Relaxed surfaces of Bi2PdO4 (P4/ncc)

Miller indices refer to the conventional cell with roughly a = 8.7 Å, c = 6.0 Å. A slab's termination, or an adsorbate's site, needn't be the most stable one. Unless it was free, the lattice is the bulk crystal's, which may come from another functional.

A (001) slab (16 Bi, 32 O and 8 Pd atoms), relaxed in r2SCAN:
56
Lattice="8.6538 0 0 0 8.6538 0 0 0 25.3929" pbc="T T F"
Pd 2.163 2.163 7.291
O 1.534 0.225 7.45
O 4.102 1.534 7.45
O 0.225 2.793 7.45
O 2.793 4.102 7.45
Bi 8.266 0.617 8.177
Bi 4.715 3.71 8.177
Bi 0.617 4.715 8.177
Bi 3.71 8.266 8.177
O 7.301 4.632 9.261
O 4.632 5.68 9.261
Pd 6.49 6.49 9.26
O 8.349 7.301 9.261
O 5.68 8.349 9.261
O 3.155 0.367 10.156
O 0.367 1.172 10.156
Pd 2.163 2.163 10.159
O 3.96 3.155 10.156
O 1.172 3.96 10.156
Bi 5.109 0.63 11.186
Bi 7.872 3.697 11.186
Bi 3.697 5.109 11.186
Bi 0.63 7.872 11.186
O 5.559 4.696 12.146
O 8.284 5.559 12.146
O 4.696 7.422 12.146
O 7.422 8.284 12.146
Pd 6.49 6.49 12.226
O 1.232 0.37 13.247
O 3.957 1.232 13.247
Pd 2.163 2.163 13.167
O 0.37 3.095 13.247
O 3.095 3.957 13.247
Bi 8.024 0.782 14.207
Bi 4.957 3.545 14.207
Bi 0.782 4.957 14.207
Bi 3.545 8.024 14.207
O 7.481 4.694 15.237
O 4.694 5.499 15.237
Pd 6.49 6.49 15.234
O 8.287 7.481 15.237
O 5.499 8.287 15.237
O 2.974 0.305 16.132
O 0.305 1.353 16.132
Pd 2.163 2.163 16.133
O 4.022 2.974 16.132
O 1.353 4.022 16.132
Bi 4.944 0.388 17.216
Bi 8.037 3.939 17.216
Bi 3.939 4.944 17.216
Bi 0.388 8.037 17.216
O 5.861 4.552 17.943
O 8.429 5.861 17.943
O 4.552 7.12 17.943
O 7.12 8.429 17.943
Pd 6.49 6.49 18.101

A (110) slab (16 Bi, 32 O and 8 Pd atoms), relaxed in r2SCAN:
56
Lattice="5.949 0 0 0 12.2384 0 0 0 26.6984" pbc="T T F"
Bi 1.502 1.297 7.756
Bi 4.447 7.416 7.756
O 5.536 1.114 8.427
O 3.714 5.626 8.431
O 0.413 7.233 8.427
O 2.235 11.745 8.431
Bi 4.474 3.333 9.287
Bi 1.475 9.452 9.287
O 2.291 2.049 9.639
O 3.658 8.168 9.639
O 0.434 4.378 9.701
O 5.515 10.497 9.701
Pd 5.447 0.241 10.257
Pd 0.502 6.36 10.257
Pd 2.462 0.107 10.358
Pd 3.487 6.226 10.358
O 5.304 2.14 10.939
O 3.398 4.308 10.941
O 0.645 8.259 10.939
O 2.551 10.427 10.941
Bi 1.366 3.3 11.276
Bi 4.583 9.42 11.276
O 0.565 5.574 12.148
O 5.384 11.693 12.148
O 2.456 0.675 12.298
O 3.493 6.794 12.298
Bi 4.431 0.969 13.344
Bi 1.518 7.088 13.344
Bi 4.431 5.151 13.354
Bi 1.518 11.27 13.354
O 2.456 5.444 14.401
O 3.493 11.563 14.401
O 0.565 0.545 14.551
O 5.384 6.664 14.551
Bi 1.366 2.819 15.422
Bi 4.583 8.938 15.422
O 3.398 1.811 15.757
O 5.304 3.979 15.759
O 2.551 7.93 15.757
O 0.645 10.098 15.759
Pd 2.462 6.013 16.341
Pd 3.487 12.132 16.341
Pd 5.447 5.878 16.442
Pd 0.502 11.997 16.442
O 0.434 1.741 16.998
O 5.515 7.86 16.998
O 2.291 4.071 17.059
O 3.658 10.19 17.059
Bi 4.474 2.786 17.412
Bi 1.475 8.906 17.412
O 3.714 0.494 18.268
O 5.536 5.005 18.271
O 2.235 6.613 18.268
O 0.413 11.125 18.271
Bi 1.502 4.823 18.942
Bi 4.447 10.942 18.942

A (111) slab (24 Bi, 48 O and 12 Pd atoms), relaxed in r2SCAN:
84
Lattice="10.5014 0 0 3.3701 9.9459 0 0 0 29.3891" pbc="T T F"
Bi 9.404 8.018 7.543
O 11.299 7.205 7.563
O 10.403 9.807 8.172
Pd 12.076 8.69 8.746
Bi 2.234 5.6 8.826
O 2.315 2.811 8.902
O 3.038 7.478 9.377
O 8.801 7.471 9.432
O 4.637 1.015 9.641
Bi 11.079 2.02 9.653
Bi 6.733 1.044 9.947
O 9.33 0.078 10.128
Pd 3.908 2.884 10.096
O 11.168 5.657 10.321
O 3.296 4.757 10.59
O 1.522 0.448 10.744
Pd 10.321 7.5 10.762
Bi 7.358 9.117 10.78
O 9.555 9.347 11.236
O 5.505 3.023 11.373
Bi 3.323 8.75 11.396
O 11.333 2.971 11.637
Bi 5.925 5.124 11.59
O 7.936 4.633 11.782
Bi 12.121 5.007 12.149
Pd 2.276 1.621 12.218
O 11.808 7.642 12.154
O 7.163 7.458 12.512
O 3.76 0.318 12.644
Pd 8.684 6.15 12.904
O 9.642 0.093 13.026
Bi 9.167 2.938 12.954
O 10.139 4.823 13.358
Bi 5.151 2.42 13.627
O 3.056 2.897 13.561
O 5.439 4.62 13.631
Bi 11.072 9.051 13.63
O 4.769 8.576 13.959
O 9.395 7.49 14.246
Bi 6.897 8.599 14.304
Pd 0.59 0.425 14.381
O 7.701 3.131 14.619
O 10.322 2.263 14.77
Pd 6.933 4.968 15.008
Bi 3.995 6.74 15.086
O 11.999 7.85 15.143
O 6.123 6.764 15.43
O 2.084 0.774 15.758
O 4.466 2.497 15.828
Bi 2.372 2.973 15.762
Bi 10.322 6.288 15.759
O 7.885 0.57 16.031
Bi 8.857 2.456 16.435
O 8.382 5.301 16.363
Pd 12.71 9.19 16.486
O 3.763 5.075 16.746
O 3.729 7.882 16.877
Bi 5.903 0.387 17.241
Pd 5.246 3.773 17.171
O 9.586 7.697 17.235
O 10.088 0.761 17.608
Bi 1.597 0.27 17.799
O 6.691 2.423 17.752
O 2.017 2.37 18.016
Bi 7.57 6.589 17.993
O 11.838 5.993 18.153
O 6.001 4.946 18.646
Bi 3.534 6.223 18.609
Pd 11.072 7.84 18.627
O 4.227 0.637 18.799
O 10.226 9.682 19.068
Pd 3.614 2.509 19.293
O 8.694 5.315 19.261
Bi 11.291 4.35 19.442
Bi 6.945 3.374 19.736
O 2.885 4.379 19.748
O 7.855 7.861 20.012
O 12.593 7.869 19.958
O 5.207 2.582 20.487
Pd 9.318 6.65 20.643
Bi 8.659 9.739 20.564
O 10.991 5.533 21.217
Bi 11.99 7.322 21.846
O 10.095 8.135 21.826

A (102) slab (32 Bi, 64 O and 16 Pd atoms), relaxed in r2SCAN:
112
Lattice="8.6538 0 0 0 18.3015 0 0 0 27.2925" pbc="T T F"
O 2.724 18.254 7.366
Bi 0.56 0.766 7.783
O 5.791 4.427 7.785
Pd 2.127 16.356 7.818
O 0.198 16.983 7.759
Bi 4.677 18.126 8.117
O 8.416 3.3 8.217
O 4.068 15.812 8.175
Pd 6.509 2.68 8.365
O 4.631 1.966 8.6
O 1.481 14.581 8.604
O 7.257 0.862 8.934
Bi 5.535 5.882 9.12
Bi 8.215 15.228 9.131
Bi 3.66 14.257 9.496
Bi 0.558 4.301 9.801
O 1.175 0.735 9.923
O 2.776 10.006 10.168
O 3.949 18.206 10.22
O 7.384 5.388 10.318
Bi 3.704 2.082 10.54
O 0.191 8.898 10.46
O 5.63 14.691 10.493
Pd 2.139 17.321 10.527
Pd 2.063 8.134 10.597
Bi 0.65 10.934 10.566
O 4.692 4.662 10.692
O 8.316 13.733 10.831
O 0.302 16.44 10.825
Bi 7.926 0.719 11.007
O 3.958 7.469 10.966
Bi 4.682 9.937 11.01
Pd 6.469 12.937 11.049
Pd 6.446 3.744 11.12
O 3.111 15.621 11.124
O 1.216 6.403 11.233
O 8.316 2.901 11.281
O 4.625 12.118 11.281
O 7.294 11.171 11.605
O 5.541 2.034 11.668
Bi 8.064 7.218 12.002
Bi 5.076 16.224 11.99
Bi 3.62 5.974 12.404
Bi 0.595 14.904 12.449
O 1.168 10.9 12.679
O 3.075 1.773 12.952
O 3.96 10.112 13.029
O 0.358 0.938 13.23
O 7.407 15.637 13.236
O 5.554 6.433 13.293
Pd 2.148 9.214 13.347
Bi 3.705 12.305 13.339
Pd 2.165 0.036 13.423
O 4.679 14.789 13.527
Bi 0.805 3.006 13.589
O 8.298 5.639 13.616
O 0.355 8.346 13.677
Bi 7.849 10.979 13.704
O 3.975 17.498 13.766
Pd 6.506 4.771 13.945
Pd 6.489 13.949 13.87
Bi 4.948 1.68 13.954
O 3.099 7.552 14
O 8.296 13.047 14.063
O 1.247 16.649 14.057
O 4.693 3.873 14.263
O 5.579 12.212 14.341
O 7.486 3.086 14.613
Bi 8.059 17.383 14.844
Bi 5.034 8.011 14.888
Bi 0.59 6.767 15.291
Bi 3.577 16.062 15.302
O 3.113 11.952 15.625
O 1.36 2.814 15.688
O 4.028 1.867 16.011
O 0.338 11.084 16.011
O 7.438 7.582 16.059
Pd 2.185 1.048 16.243
Pd 2.207 10.241 16.172
O 5.543 16.665 16.168
Bi 3.972 4.048 16.283
O 4.696 6.516 16.327
Bi 0.728 13.266 16.286
O 0.338 0.252 16.461
O 8.351 15.846 16.468
O 3.961 9.323 16.601
Bi 8.004 3.051 16.727
Pd 6.591 5.852 16.696
O 8.463 5.087 16.832
Bi 4.95 11.903 16.753
Pd 6.515 14.965 16.766
O 3.023 17.595 16.8
O 1.27 8.597 16.975
O 5.877 3.979 17.124
O 4.704 14.081 17.073
O 7.479 13.251 17.37
Bi 8.095 9.684 17.491
Bi 4.994 18.03 17.797
Bi 3.119 8.103 18.172
Bi 0.439 17.059 18.161
O 1.397 13.123 18.358
O 4.023 12.019 18.693
O 7.172 17.705 18.689
Pd 2.144 11.305 18.928
O 0.238 10.685 19.076
O 4.586 16.474 19.117
Bi 3.977 14.161 19.175
O 2.863 9.558 19.508
Bi 8.094 13.219 19.51
O 8.456 15.303 19.533
Pd 6.527 15.93 19.474
O 5.929 14.033 19.927
